Relaxed point defects in Sr3Ba3Sc2Ir2O12 (R32)

Each is one defect in a periodic cell, named by the atoms that it adds and removes. Nearby atoms may have rearranged, and its site needn't be the most stable one. Unless it was free, the lattice is the bulk crystal's, which may come from another functional.

Ba in place of one O atom (Ba10Ir6O35Sc6Sr9, charge -1, atomic moments summing to 1.8 μB), relaxed in r2SCAN:
66
Lattice="4.9782 -8.6225 0 -4.9782 -8.6225 0 0 0 -11.2559" pbc="T T T"
Sc 0.012 -17.187 -11.239
O 0.643 -12.988 -10.958
O -1.529 -11.548 -10.857
O 1.037 -10.376 -10.867
Ir 0.002 -5.695 -10.312
Sr -1.036 -9.247 -10.087
O 4.013 -9.918 -9.777
O -0.694 -15.736 -9.748
O -3.375 -8.82 -9.646
Ba -3.109 -6.12 -9.472
Sc 0.067 -11.726 -9.423
Ba 1.915 -8.273 -9.432
Ba 1.257 -2.885 -9.403
O -0.654 -7.161 -8.864
O 1.594 -5.61 -8.944
O -0.943 -4.396 -8.948
Ir 4.921 -8.613 -8.406
O 0.504 -10.079 -8.063
O -1.576 -11.752 -7.99
O 0.948 -12.829 -7.923
Sr -1.342 -14.395 -7.508
Sr 3.126 -11.19 -7.521
Sc -0.026 -5.707 -7.508
Sr -2.069 -8.852 -7.323
O 3.318 -8.418 -7.129
O 0.541 -1.439 -7.058
O -4.141 -7.342 -7.048
Ir -0.044 -11.517 -6.646
O -1.001 -7.016 -6.077
O 1.578 -5.883 -6.08
O -0.721 -4.24 -6.062
Ba 1.205 -8.616 -5.725
Ba 1.803 -14.016 -5.639
Sc 4.841 -8.63 -5.565
Ba 1.793 -3.212 -5.649
O -0.692 -12.983 -5.268
O 1.56 -11.309 -5.282
O -1.018 -10.207 -5.348
Ir -0.028 -5.729 -4.716
O 3.247 -8.881 -4.309
O 0.575 -15.804 -4.184
O -4.054 -9.869 -4.166
Sr -1.982 -8.355 -4.154
Sc -0.026 -11.494 -3.845
Sr 3.13 -6.093 -3.803
Sr -1.352 -2.765 -3.803
O 0.721 -7.106 -3.382
O 0.868 -4.415 -3.389
O -1.569 -5.683 -3.341
Ir -4.853 -8.592 -2.715
O -0.674 -10.054 -2.487
O -0.996 -12.784 -2.408
O 1.59 -11.596 -2.41
Ba 1.179 -14.257 -1.988
Ba -3.135 -11.167 -1.889
Ba 1.84 -8.915 -1.915
Sc 0.048 -5.649 -1.909
O 4.024 -7.306 -1.431
O -0.607 -1.448 -1.41
Ba -1.77 -7.978 -1.2
Ir -0.004 -11.512 -1.036
O -1.534 -5.526 -0.457
O 0.92 -6.957 -0.432
O 0.749 -4.313 -0.384
Sr 3.168 -11.714 -0.028
Sr 3.151 -5.469 -0.017

Ba in place of one Ir atom (Ba10Ir5O36Sc6Sr9, charge -1), loosely relaxed in r2SCAN:
66
Lattice="4.9782 -8.6225 0 -4.9782 -8.6225 0 0 0 -11.2559" pbc="T T T"
Sc 4.976 -8.622 -11.176
O 0.704 -12.873 -10.892
O -1.542 -11.418 -10.89
O 0.84 -10.2 -10.89
Ir -0.002 -5.749 -10.395
O -0.701 -15.629 -9.883
O 3.923 -10.032 -9.885
O -3.237 -8.828 -9.887
Ba 1.846 -8.266 -9.53
Ba -3.115 -6.099 -9.541
Ba 1.258 -2.877 -9.548
Sc 0 -11.496 -9.448
O -0.614 -7.23 -9.058
O 1.584 -5.532 -9.054
O -0.979 -4.48 -9.055
Ba -0.002 -0.004 -8.077
O 0.783 -12.901 -7.979
O -1.608 -11.472 -7.98
O 0.825 -10.122 -7.981
Sr -1.501 -14.024 -7.585
Sr 2.939 -11.529 -7.584
Sr -1.433 -8.934 -7.584
Sc -0.001 -5.749 -7.587
Ir -0.001 -11.497 -6.612
O -3.252 -8.292 -6.257
O 3.823 -7.297 -6.267
O -0.576 -1.659 -6.257
O -0.697 -7.127 -6.162
O 1.542 -5.658 -6.163
O -0.847 -4.454 -6.161
Ba 1.549 -8.607 -5.681
Ba -3.249 -5.651 -5.67
Ba 1.7 -2.981 -5.683
O -0.75 -12.871 -5.267
O 1.562 -11.458 -5.265
O -0.817 -10.159 -5.267
Sc 4.974 -8.619 -5.2
Ir 0.001 -5.747 -4.794
Sr -1.85 -8.35 -3.984
Sr 3.18 -6.047 -3.992
Sr -1.333 -2.842 -3.99
O 0.558 -15.695 -3.89
O -3.921 -9.881 -3.889
O 3.356 -8.911 -3.888
Sc -0.003 -11.498 -3.795
O 0.792 -7.114 -3.434
O -1.578 -5.747 -3.434
O 0.789 -4.38 -3.433
Ir 4.976 -8.62 -2.608
O -0.934 -12.819 -2.382
O 1.609 -11.642 -2.383
O -0.683 -10.028 -2.381
Sc -0.001 -5.75 -2.011
Ba 1.306 -14.349 -1.883
Ba -3.129 -11.194 -1.868
Ba 1.817 -8.943 -1.882
O -3.377 -8.391 -1.351
O 3.978 -7.342 -1.353
O -0.61 -1.5 -1.354
Ir -0.001 -11.497 -1.016
O 0.919 -6.995 -0.482
O -1.538 -5.925 -0.484
O 0.617 -4.33 -0.482
Sr -1.328 -8.625 -0.116
Sr 3.15 -5.455 -0.117
Sr -1.826 -3.164 -0.122

Ba in place of one Ir atom (Ba10Ir5O36Sc6Sr9, charge -2, atomic moments summing to 0.5 μB), loosely relaxed in r2SCAN:
66
Lattice="4.9782 -8.6225 0 -4.9782 -8.6225 0 0 0 -11.2559" pbc="T T T"
Sc 4.972 -8.614 -11.142
O 0.692 -12.833 -10.91
O -1.553 -11.406 -10.896
O 0.83 -10.174 -10.893
Ir 0.02 -5.737 -10.423
O -3.226 -8.849 -9.901
O -0.718 -15.618 -9.845
O 3.928 -10.019 -9.845
Ba -3.124 -6.084 -9.642
Sc -0.015 -11.467 -9.45
Ba 1.865 -8.26 -9.533
Ba 1.252 -2.876 -9.541
O -0.578 -7.249 -9.123
O 1.576 -5.524 -9.056
O -0.973 -4.463 -9.1
O 0.742 -12.848 -8.018
O -1.631 -11.437 -7.984
O 0.816 -10.092 -7.981
Ba -4.913 -8.609 -8.033
Sr -1.495 -14.015 -7.602
Sr 2.915 -11.559 -7.606
Sr -1.459 -8.876 -7.6
Sc -0.063 -5.764 -7.603
Ir -0.02 -11.47 -6.621
O 3.899 -7.247 -6.218
O 1.534 -5.679 -6.207
O -0.834 -4.447 -6.159
O -0.704 -1.63 -6.243
O -3.228 -8.604 -6.112
O -0.68 -7.158 -6.134
Ba 1.559 -8.629 -5.679
Ba -3.276 -5.678 -5.699
Ba 1.695 -2.942 -5.688
O -0.794 -12.841 -5.284
O 1.55 -11.474 -5.285
O -0.781 -10.151 -5.235
Sc -0.023 -0.041 -5.16
Ir 0.026 -5.755 -4.804
Sr -1.873 -8.364 -3.986
Sr 3.194 -6.045 -4.002
Sr -1.35 -2.879 -4.008
O 0.585 -15.738 -3.867
O 3.334 -8.91 -3.853
Sc 0.006 -11.507 -3.805
O -4.016 -9.957 -3.831
O 0.821 -4.377 -3.452
O 0.823 -7.12 -3.447
O -1.541 -5.761 -3.437
Ir 4.96 -8.631 -2.572
O -0.93 -12.815 -2.378
O 1.616 -11.622 -2.373
O -0.686 -10.015 -2.393
Sc 0.039 -5.745 -2.034
Ba 1.328 -14.334 -1.909
Ba -3.122 -11.197 -1.87
Ba 1.814 -8.933 -1.863
O -3.379 -8.399 -1.341
O 3.998 -7.322 -1.323
O -0.625 -1.495 -1.306
Ir -0.008 -11.472 -1.023
O 0.963 -6.974 -0.493
O -1.488 -5.928 -0.541
O 0.625 -4.305 -0.495
Sr -1.82 -14.064 -0.111
Sr -1.316 -8.6 -0.128
Sr -1.825 -3.168 -0.104

Sr in place of one O atom (Ba9Ir6O35Sc6Sr10, charge +2), loosely relaxed in r2SCAN:
66
Lattice="4.9782 -8.6225 0 -4.9782 -8.6225 0 0 0 -11.2559" pbc="T T T"
Sc 4.766 -8.613 -11.25
O 0.584 -12.975 -10.954
O -1.523 -11.355 -10.825
O 1.091 -10.393 -10.819
O -3.334 -8.71 -10.264
Ir -0.081 -5.814 -10.295
Sr -0.765 -9.014 -10.248
O -0.68 -15.73 -9.785
O 4.017 -9.929 -9.792
Sc 0.043 -11.675 -9.37
Ba -3.147 -6.06 -9.392
Ba 1.294 -2.885 -9.417
Ba 1.984 -8.248 -9.319
O 1.554 -5.62 -8.978
O -0.935 -4.407 -8.969
O -0.726 -7.173 -8.791
Ir -4.903 -8.612 -8.505
O 0.453 -10.032 -8.066
O -1.57 -11.778 -7.959
O 0.944 -12.789 -7.902
Sr -1.325 -14.344 -7.476
Sr 3.185 -11.208 -7.51
Sc -0.016 -5.701 -7.479
Sr -1.93 -8.901 -7.34
O 3.525 -8.477 -7.193
O -4.031 -7.361 -7.107
O 0.682 -1.414 -7.129
Ir -0.032 -11.485 -6.611
O -0.97 -7.027 -6.057
O 1.599 -5.883 -6.068
O -0.688 -4.235 -6.044
Ba 1.312 -8.605 -5.767
Ba 1.82 -14.008 -5.631
Sc 4.959 -8.62 -5.562
Ba 1.814 -3.193 -5.615
O -0.975 -10.156 -5.307
O -0.65 -12.933 -5.211
O 1.553 -11.271 -5.243
Ir -0.017 -5.739 -4.701
O 3.356 -8.853 -4.339
O 0.645 -15.792 -4.146
O -3.963 -9.821 -4.12
Sr -1.813 -8.293 -4.095
Sc -0.059 -11.413 -3.811
Sr 3.124 -6.071 -3.801
Sr -1.361 -2.75 -3.799
O 0.651 -7.172 -3.388
O -1.568 -5.7 -3.322
O 0.881 -4.483 -3.335
Ir -4.78 -8.557 -2.667
O -1.023 -12.702 -2.372
O 1.542 -11.578 -2.404
O -0.782 -9.918 -2.315
Ba 1.165 -14.159 -2.035
Ba 1.826 -8.931 -1.952
Ba -3.211 -11.247 -1.865
Sc -0.01 -5.771 -1.897
O 4.01 -7.263 -1.436
O -0.645 -1.455 -1.434
Sr -2.166 -8.119 -1.172
Ir -0.023 -11.454 -0.982
O -1.651 -5.853 -0.457
O 0.64 -7.232 -0.378
O 0.667 -4.452 -0.394
Sr -1.821 -14.037 0
Sr -1.811 -3.182 -0.017

Sr in place of one O atom (Ba9Ir6O35Sc6Sr10, charge +4), loosely relaxed in r2SCAN:
66
Lattice="4.9782 -8.6225 0 -4.9782 -8.6225 0 0 0 -11.2559" pbc="T T T"
Sr 3.127 -5.419 -11.207
Sr -1.845 -3.199 -11.213
Sc 4.614 -8.632 -11.059
O 0.635 -12.929 -10.959
O -1.523 -11.317 -10.799
O 1.068 -10.324 -10.804
Sr -0.778 -8.849 -10.634
O -3.426 -8.724 -10.398
Ir -0.049 -5.811 -10.315
O -0.748 -15.718 -9.706
O 3.939 -9.965 -9.694
Sc 0.045 -11.597 -9.354
Ba -3.149 -6.08 -9.417
Ba 1.295 -2.88 -9.407
Ba 1.886 -8.24 -9.21
O 1.547 -5.537 -8.993
O -0.984 -4.458 -8.997
O -0.673 -7.223 -8.871
Ir -4.91 -8.622 -8.479
O 0.561 -10.061 -7.962
O 0.933 -12.788 -7.9
O -1.543 -11.721 -7.929
Sr -1.323 -14.298 -7.497
Sr 3.151 -11.255 -7.519
Sc -0.022 -5.714 -7.508
Sr -1.795 -8.958 -7.436
O 0.754 -1.412 -7.157
O 3.571 -8.496 -7.123
O -3.957 -7.386 -7.138
Ir -0.001 -11.493 -6.573
O -0.909 -7.064 -6.1
O 1.608 -5.905 -6.084
O -0.675 -4.271 -6.056
Ba 1.828 -14.033 -5.666
Sc -4.87 -8.627 -5.667
Ba 1.377 -8.613 -5.694
Ba 1.825 -3.202 -5.643
O -0.938 -10.15 -5.264
O -0.623 -12.936 -5.16
O 1.587 -11.284 -5.2
Ir 0.002 -5.769 -4.72
O 3.508 -8.703 -4.242
O 0.675 -15.851 -4.142
O -4.158 -9.937 -4.14
Sr -1.716 -8.252 -4.143
Sc -0.053 -11.409 -3.805
Sr 3.103 -5.982 -3.818
Sr -1.338 -2.91 -3.825
O 0.661 -7.208 -3.406
O -1.56 -5.683 -3.328
O 0.904 -4.537 -3.337
Ir 4.868 -8.633 -2.806
O 1.538 -11.528 -2.379
O -1.029 -12.661 -2.348
Ba 1.163 -14.034 -2.075
O -0.897 -9.783 -2.137
Ba -3.223 -11.309 -1.872
Ba 1.775 -8.923 -1.9
Sc 0.004 -5.829 -1.894
O 4.205 -7.297 -1.39
O -0.633 -1.389 -1.387
Sr -2.585 -8.115 -1.338
Ir -0.037 -11.414 -0.95
O -1.601 -6.193 -0.451
O 0.542 -4.391 -0.424
O 0.954 -7.074 -0.349

Sr in place of one O atom (Ba9Ir6O35Sc6Sr10, charge -2), loosely relaxed in r2SCAN:
66
Lattice="4.9782 -8.6225 0 -4.9782 -8.6225 0 0 0 -11.2559" pbc="T T T"
Sr 3.081 -11.79 -11.186
Sc -4.846 -8.645 -11.234
O -1.575 -11.441 -10.877
O 0.618 -12.979 -10.85
O 0.926 -10.324 -10.814
Ir 0.004 -5.711 -10.333
O -0.668 -15.806 -9.882
O -3.136 -8.907 -9.917
O 3.945 -9.978 -9.769
Sc -0.073 -11.538 -9.397
Ba 1.82 -8.291 -9.425
Ba -3.181 -6.153 -9.444
Ba 1.257 -2.825 -9.395
O -0.686 -7.198 -9.024
O 1.602 -5.541 -8.952
O -1.01 -4.451 -9.029
Ir 4.754 -8.623 -8.398
O 0.614 -10.104 -7.979
O 0.825 -12.801 -7.939
O -1.643 -11.547 -7.924
Sr 3.014 -11.355 -7.771
Sr -1.853 -8.881 -7.67
Sc -0.022 -5.746 -7.525
Sr -1.374 -14.452 -7.403
O -3.985 -7.285 -7.227
O 0.388 -1.405 -7.008
Ir -0.067 -11.489 -6.59
O 1.487 -5.723 -6.088
O -0.739 -4.193 -6.076
O -1.099 -6.962 -6.049
Ba 1.028 -8.434 -5.808
Sc -4.629 -8.323 -5.672
Ba 1.805 -3.151 -5.653
Ba 1.828 -13.972 -5.593
O 3.509 -7.604 -5.641
O 1.593 -11.404 -5.33
O -0.684 -12.926 -5.199
O -1.022 -10.163 -5.213
Sr 3.419 -9.985 -5.185
Ir -0.054 -5.681 -4.699
O 0.732 -1.387 -4.18
O -4.114 -7.259 -4.032
Sc 0.063 -11.38 -3.783
Sr 3.172 -6.066 -3.802
Sr -1.774 -8.3 -3.632
O 0.636 -7.147 -3.394
O -1.547 -5.647 -3.267
O 0.964 -4.517 -3.308
Sr -1.148 -3.23 -3.164
Ir 4.853 -8.718 -2.829
O -0.918 -12.786 -2.356
O -0.64 -10.033 -2.266
O 1.657 -11.733 -2.233
Ba -3.063 -11.114 -1.869
Ba 1.269 -14.446 -1.847
Ba 1.875 -8.956 -1.836
Sc 0.064 -5.808 -1.844
O 4.064 -7.352 -1.418
O -0.655 -1.531 -1.366
O -3.148 -8.391 -1.319
Ir 0.008 -11.554 -0.951
O 0.622 -4.274 -0.454
O 0.974 -6.974 -0.407
O -1.523 -5.861 -0.435
Sr -1.209 -8.64 0
Sr 3.165 -5.495 -0.009

Sr in place of one O atom (Ba9Ir6O35Sc6Sr10, charge -4), relaxed in r2SCAN:
66
Lattice="4.9782 -8.6225 0 -4.9782 -8.6225 0 0 0 -11.2559" pbc="T T T"
Sr 3.043 -11.699 -11.199
Sc -4.878 -8.572 -11.181
Sr -1.522 -14.023 -11.123
O -1.412 -11.297 -10.757
O 1.027 -10.295 -10.811
O 0.819 -13.202 -10.594
Sr -1.107 -8.884 -10.474
Ir -0.126 -5.712 -10.314
O -0.636 -15.818 -9.673
O 3.98 -9.983 -9.713
O -3.413 -9.044 -9.604
Ba 1.241 -3.082 -9.565
Sc 0.121 -11.712 -9.421
Ba 1.858 -8.308 -9.378
Ba -3.016 -6.289 -9.24
O 1.486 -5.724 -8.878
O -0.994 -4.466 -8.859
Ir 4.909 -8.726 -8.343
O -0.602 -7.717 -8.342
O -1.607 -11.883 -8.048
O 0.75 -10.308 -7.995
O 0.906 -12.972 -7.837
Sr -1.408 -14.443 -7.48
Sr 3.078 -11.291 -7.479
Sr -2.102 -9.286 -7.508
Sc -0.111 -5.898 -7.499
O 3.279 -8.361 -7.116
O 0.376 -1.585 -7.012
O -4.031 -7.582 -6.912
Ir -0.103 -11.647 -6.65
O 1.51 -5.947 -6.032
O -0.849 -4.341 -6.021
O -1.071 -6.982 -5.888
Ba 1.002 -8.643 -5.738
Ba 1.659 -3.324 -5.692
Ba 1.695 -14.035 -5.572
O -1.245 -10.34 -5.502
Sc 4.641 -8.691 -5.531
O -0.836 -13.048 -5.319
O 1.458 -11.378 -5.273
Ir -0.066 -5.679 -4.619
Sr -2.337 -8.423 -4.506
O 3.046 -9.033 -4.382
O 0.345 -15.775 -4.176
O -4.235 -9.891 -4.192
Sc -0.029 -11.241 -3.799
Sr 3.158 -5.937 -3.752
Sr -1.393 -2.819 -3.782
O -1.691 -5.616 -3.38
O 0.739 -4.16 -3.402
O -0.433 -9.297 -3.323
O 0.921 -6.767 -3.131
Ir -4.912 -8.565 -2.691
O -0.878 -12.603 -2.491
O 1.608 -11.467 -2.392
Ba -2.886 -10.868 -2.007
Ba 1.229 -14.16 -1.851
Ba 1.939 -8.86 -1.928
Sr -1.219 -7.552 -1.948
Sc 0.411 -5.298 -1.687
O 4.136 -7.245 -1.309
O -0.472 -1.457 -1.282
Ir 0.02 -11.346 -1.013
O -1.397 -5.35 -0.665
O 1.634 -4.219 -0.712
O 0.673 -7.086 -0.403

Sr in place of one O atom (Ba9Ir6O35Sc6Sr10, charge +3, atomic moments summing to 1 μB), loosely relaxed in r2SCAN:
66
Lattice="4.9782 -8.6225 0 -4.9782 -8.6225 0 0 0 -11.2559" pbc="T T T"
Sr -1.81 -14.041 -11.25
Sc 4.804 -8.611 -11.225
O 0.589 -12.977 -10.949
O -1.521 -11.378 -10.816
O 1.094 -10.396 -10.816
O -3.31 -8.709 -10.295
Ir -0.085 -5.816 -10.3
Sr -0.776 -9.048 -10.217
O -0.673 -15.742 -9.804
O 4.034 -9.918 -9.815
Sc 0.05 -11.683 -9.36
Ba -3.141 -6.061 -9.384
Ba 1.285 -2.899 -9.394
Ba 1.979 -8.246 -9.341
O 1.552 -5.627 -8.984
O -0.933 -4.409 -8.976
O -0.725 -7.176 -8.793
Ir -4.901 -8.61 -8.506
O 0.458 -10.037 -8.058
O -1.573 -11.771 -7.956
O 0.946 -12.791 -7.89
Sr -1.337 -14.336 -7.489
Sr 3.174 -11.221 -7.52
Sc -0.02 -5.699 -7.486
Sr -1.926 -8.898 -7.328
O 3.524 -8.478 -7.201
O -4.045 -7.364 -7.091
O 0.674 -1.403 -7.114
Ir -0.038 -11.488 -6.607
O -0.968 -7.028 -6.054
O 1.592 -5.874 -6.068
O -0.698 -4.239 -6.042
Ba 1.308 -8.61 -5.765
Ba 1.816 -14.015 -5.637
Sc 4.933 -8.624 -5.586
Ba 1.802 -3.187 -5.613
O -0.986 -10.16 -5.302
O -0.657 -12.937 -5.209
O 1.546 -11.282 -5.242
Ir -0.022 -5.738 -4.7
O 3.347 -8.851 -4.348
O 0.612 -15.805 -4.092
O -3.997 -9.813 -4.056
Sr -1.757 -8.285 -4.099
Sc -0.063 -11.417 -3.812
Sr 3.083 -6.039 -3.811
Sr -1.378 -2.785 -3.826
O 0.644 -7.171 -3.387
O -1.574 -5.709 -3.32
O 0.869 -4.467 -3.338
Ir -4.818 -8.568 -2.702
O -1.015 -12.709 -2.366
O 1.544 -11.57 -2.401
O -0.783 -9.912 -2.306
Ba 1.185 -14.123 -2.017
Ba 1.794 -8.933 -1.95
Ba -3.167 -11.267 -1.85
Sc -0.006 -5.755 -1.899
O 4.074 -7.29 -1.492
O -0.606 -1.415 -1.488
Sr -2.104 -8.068 -1.174
Ir -0.02 -11.456 -0.974
O -1.651 -5.816 -0.459
O 0.603 -7.245 -0.389
O 0.68 -4.452 -0.391
Sr -1.809 -3.184 -0.009

Sr in place of one O atom (Ba9Ir6O35Sc6Sr10, charge +1, atomic moments summing to 0.9 μB), loosely relaxed in r2SCAN:
66
Lattice="4.9782 -8.6225 0 -4.9782 -8.6225 0 0 0 -11.2559" pbc="T T T"
Sr -1.788 -3.164 -11.253
Sr -1.809 -14.062 -11.222
O 0.61 -12.989 -10.94
O -1.488 -11.422 -10.797
O 1.11 -10.412 -10.814
O -3.09 -8.731 -10.845
Sr -0.772 -9.007 -10.341
Ir -0.057 -5.79 -10.28
O -0.629 -15.754 -9.789
O 4.069 -9.925 -9.808
Sc 0.05 -11.684 -9.356
Ba -3.15 -6.137 -9.413
Ba 1.299 -2.852 -9.407
Ba 2.019 -8.282 -9.306
O 1.57 -5.637 -8.949
O -0.92 -4.4 -8.945
O -0.728 -7.186 -8.809
Ir -4.928 -8.631 -8.43
O 0.461 -10.05 -8.051
O 0.931 -12.825 -7.898
O -1.585 -11.764 -7.946
Sr -1.345 -14.387 -7.453
Sr 3.177 -11.194 -7.479
Sc -0.023 -5.71 -7.476
Sr -1.946 -8.924 -7.377
O 3.338 -8.37 -7.045
O -4.037 -7.387 -7.032
O 0.582 -1.449 -7.049
Ir -0.047 -11.503 -6.607
O -0.991 -7.028 -6.057
O 1.561 -5.866 -6.04
O -0.723 -4.257 -6.032
Ba 1.246 -8.606 -5.673
Ba 1.799 -14.002 -5.617
Sc 4.855 -8.617 -5.573
Ba 1.783 -3.207 -5.602
O -1.019 -10.185 -5.32
O -0.673 -12.943 -5.205
O 1.54 -11.287 -5.237
Ir -0.047 -5.741 -4.676
O 3.291 -8.878 -4.256
O 0.577 -15.775 -4.174
Sr -1.97 -8.325 -4.21
O -4.013 -9.828 -4.141
Sc -0.056 -11.428 -3.803
Sr 3.122 -6.075 -3.792
Sr -1.354 -2.737 -3.782
O 0.673 -7.132 -3.332
O -1.59 -5.771 -3.283
O 0.834 -4.428 -3.327
Ir -4.811 -8.549 -2.702
O -1.022 -12.711 -2.363
O 1.553 -11.594 -2.402
O -0.725 -9.943 -2.348
Ba 1.143 -14.187 -2.005
Ba 1.868 -8.929 -1.917
Sc 0.025 -5.701 -1.885
Ba -3.176 -11.155 -1.811
Sr -1.939 -7.961 -1.42
O 4.024 -7.252 -1.428
O -0.623 -1.459 -1.438
Ir 0 -11.479 -0.974
O 0.653 -7.195 -0.386
O -1.609 -5.745 -0.446
O 0.727 -4.421 -0.359
Sc 4.895 -8.611 -0.011

Sr in place of one O atom (Ba9Ir6O35Sc6Sr10, charge -1, atomic moments summing to 0.5 μB), loosely relaxed in r2SCAN:
66
Lattice="4.9782 -8.6225 0 -4.9782 -8.6225 0 0 0 -11.2559" pbc="T T T"
Sr -1.21 -8.643 -11.255
Sr 3.089 -11.797 -11.197
Sc -4.841 -8.65 -11.241
O -1.564 -11.436 -10.869
O 0.63 -12.967 -10.843
O 0.931 -10.311 -10.818
Ir 0.015 -5.722 -10.327
O -0.659 -15.808 -9.888
O -3.131 -8.895 -9.904
O 3.959 -9.975 -9.785
Sc -0.06 -11.531 -9.393
Ba 1.839 -8.293 -9.445
Ba -3.177 -6.149 -9.445
Ba 1.276 -2.824 -9.399
O -0.647 -7.192 -8.968
O -0.995 -4.443 -9.034
O 1.599 -5.549 -8.939
Ir 4.753 -8.622 -8.403
O 0.634 -10.084 -7.961
O 0.849 -12.78 -7.931
O -1.62 -11.542 -7.916
Sr 3.018 -11.341 -7.81
Sr -1.892 -8.885 -7.67
Sc -0.052 -5.694 -7.537
Sr -1.363 -14.439 -7.407
O -4.005 -7.267 -7.225
O 0.383 -1.4 -7
Ir -0.054 -11.473 -6.576
O -1.085 -6.946 -6.091
O 1.463 -5.749 -6.126
O -0.751 -4.173 -6.061
Ba 1.009 -8.432 -5.807
Sc -4.64 -8.304 -5.669
Ba 1.826 -13.957 -5.586
O 3.482 -7.623 -5.646
Ba 1.811 -3.158 -5.648
O 1.579 -11.366 -5.267
O -0.687 -12.922 -5.195
O -1.008 -10.161 -5.196
Sr 3.461 -10.017 -5.227
Ir -0.06 -5.691 -4.711
O 0.747 -1.377 -4.185
O -4.141 -7.239 -4.03
Sc 0.033 -11.422 -3.76
Sr 3.18 -6.081 -3.796
Sr -1.814 -8.315 -3.615
O 0.628 -7.166 -3.409
O -1.547 -5.655 -3.272
O 0.957 -4.533 -3.316
Sr -1.152 -3.24 -3.159
Ir 4.844 -8.722 -2.834
O -0.921 -12.796 -2.345
O 1.639 -11.729 -2.258
O -0.638 -10.042 -2.277
Ba -3.07 -11.128 -1.863
Ba 1.273 -14.453 -1.831
Ba 1.866 -8.956 -1.847
Sc 0.062 -5.82 -1.848
O 4.052 -7.366 -1.418
O -0.66 -1.534 -1.374
O -3.156 -8.405 -1.318
Ir 0.012 -11.55 -0.949
O 0.619 -4.293 -0.451
O 0.979 -6.989 -0.402
O -1.514 -5.872 -0.431
Sr 3.171 -5.492 -0.012

Sr in place of one O atom (Ba9Ir6O35Sc6Sr10, charge -3, atomic moments summing to 0.5 μB), loosely relaxed in r2SCAN:
66
Lattice="4.9782 -8.6225 0 -4.9782 -8.6225 0 0 0 -11.2559" pbc="T T T"
Sr 3.021 -11.729 -11.194
Sc -4.94 -8.62 -11.163
Sr -1.541 -14.024 -11.129
O -1.421 -11.269 -10.754
O 1.024 -10.29 -10.802
O 0.794 -13.213 -10.614
Sr -1.063 -8.853 -10.509
Ir -0.147 -5.723 -10.302
O 3.983 -9.954 -9.755
O -0.641 -15.824 -9.688
O -3.404 -8.999 -9.695
Ba 1.24 -3.083 -9.564
Sc 0.113 -11.718 -9.422
Ba 1.85 -8.3 -9.347
Ba -3.031 -6.266 -9.229
O 1.483 -5.712 -8.884
O -1.001 -4.459 -8.859
Ir -0.052 -0.097 -8.365
O -0.6 -7.719 -8.347
O -1.596 -11.9 -8.048
O 0.736 -10.309 -8.002
O 0.92 -12.973 -7.834
Sr -2.086 -9.321 -7.557
Sr -1.41 -14.436 -7.474
Sr 3.083 -11.283 -7.474
Sc -0.104 -5.893 -7.493
O 3.314 -8.398 -7.12
O 0.404 -1.575 -7.029
O -4.023 -7.581 -6.925
Ir -0.091 -11.648 -6.649
O 1.516 -5.946 -6.029
O -0.837 -4.329 -6.016
O -1.056 -6.967 -5.886
Ba 1.026 -8.637 -5.726
Ba 1.668 -3.324 -5.692
Ba 1.703 -14.029 -5.543
O -1.235 -10.335 -5.526
Sc 4.667 -8.684 -5.531
O -0.822 -13.041 -5.3
O 1.473 -11.361 -5.274
Ir -0.059 -5.667 -4.61
Sr -2.321 -8.442 -4.542
O 3.092 -8.956 -4.323
O 0.384 -15.784 -4.152
O -4.228 -9.892 -4.182
Sc -0.029 -11.254 -3.813
Sr 3.149 -5.955 -3.756
Sr -1.393 -2.807 -3.77
O -0.409 -9.305 -3.354
O -1.664 -5.572 -3.351
O 0.746 -4.156 -3.384
O 0.9 -6.761 -3.111
Ir -4.869 -8.569 -2.664
O -0.89 -12.597 -2.478
O 1.594 -11.486 -2.392
Ba -2.9 -10.884 -1.987
Sr -1.219 -7.575 -2
Ba 1.211 -14.149 -1.87
Ba 1.919 -8.874 -1.919
Sc 0.36 -5.3 -1.671
O 4.139 -7.263 -1.297
O -0.502 -1.472 -1.289
Ir 0.005 -11.322 -1.013
O 1.6 -4.231 -0.698
O -1.46 -5.432 -0.622
O 0.628 -7.105 -0.4

Sr in place of one Ir atom (Ba9Ir5O36Sc6Sr10, charge -1), loosely relaxed in r2SCAN:
66
Lattice="4.9782 -8.6225 0 -4.9782 -8.6225 0 0 0 -11.2559" pbc="T T T"
O 0.717 -12.872 -10.86
O -1.55 -11.428 -10.859
O 0.831 -10.186 -10.86
Ir -0.002 -5.747 -10.309
O -0.668 -15.656 -9.989
O 3.934 -9.99 -9.996
O -3.28 -8.842 -9.997
Sc 0 -11.495 -9.409
Ba 1.863 -8.268 -9.425
Ba -3.124 -6.111 -9.43
Ba 1.254 -2.866 -9.43
O -0.611 -7.232 -8.958
O 1.584 -5.529 -8.954
O -0.984 -4.478 -8.957
Sr 4.975 -8.622 -8.349
O 0.812 -12.857 -7.928
O -1.585 -11.521 -7.929
O 0.775 -10.113 -7.929
Sr -1.457 -14.14 -7.495
Sr 3.015 -11.434 -7.488
Sr -1.558 -8.916 -7.494
Sc -0.004 -5.747 -7.494
O -3.506 -7.794 -6.72
O 3.526 -7.762 -6.718
O -0.014 -1.688 -6.722
Ir -0.001 -11.495 -6.567
O -0.799 -7.091 -6.055
O 1.56 -5.769 -6.056
O -0.767 -4.385 -6.053
Ba 1.415 -8.594 -5.62
Ba -3.177 -5.544 -5.614
Ba 1.757 -3.108 -5.62
Sc 0 -0.001 -5.498
O -0.696 -12.937 -5.223
O 1.592 -11.374 -5.219
O -0.904 -10.173 -5.221
Ir -0.001 -5.747 -4.69
O 0.531 -15.723 -4.056
O -3.925 -9.842 -4.057
O 3.395 -8.927 -4.058
Sc -0.004 -11.496 -3.776
Sr -1.849 -8.333 -3.831
Sr 3.169 -6.06 -3.844
Sr -1.32 -2.853 -3.832
O 0.743 -7.135 -3.336
O -1.573 -5.693 -3.336
O 0.83 -4.412 -3.334
Ir 4.977 -8.622 -2.769
O -0.94 -12.813 -2.35
O 1.605 -11.65 -2.351
O -0.675 -10.025 -2.347
Ba 1.288 -14.373 -1.865
Ba -3.14 -11.164 -1.856
Ba 1.848 -8.947 -1.865
Sc -0.001 -5.749 -1.897
O -3.35 -8.398 -1.495
O 3.968 -7.318 -1.498
O -0.628 -1.524 -1.499
Ir -0.001 -11.497 -0.98
O 0.941 -6.989 -0.408
O -1.546 -5.946 -0.409
O 0.603 -4.311 -0.407
Sr -1.827 -14.076 -0.085
Sr -1.326 -8.624 -0.083
Sr -1.827 -3.169 -0.09
Sc 4.975 -8.62 -0.045
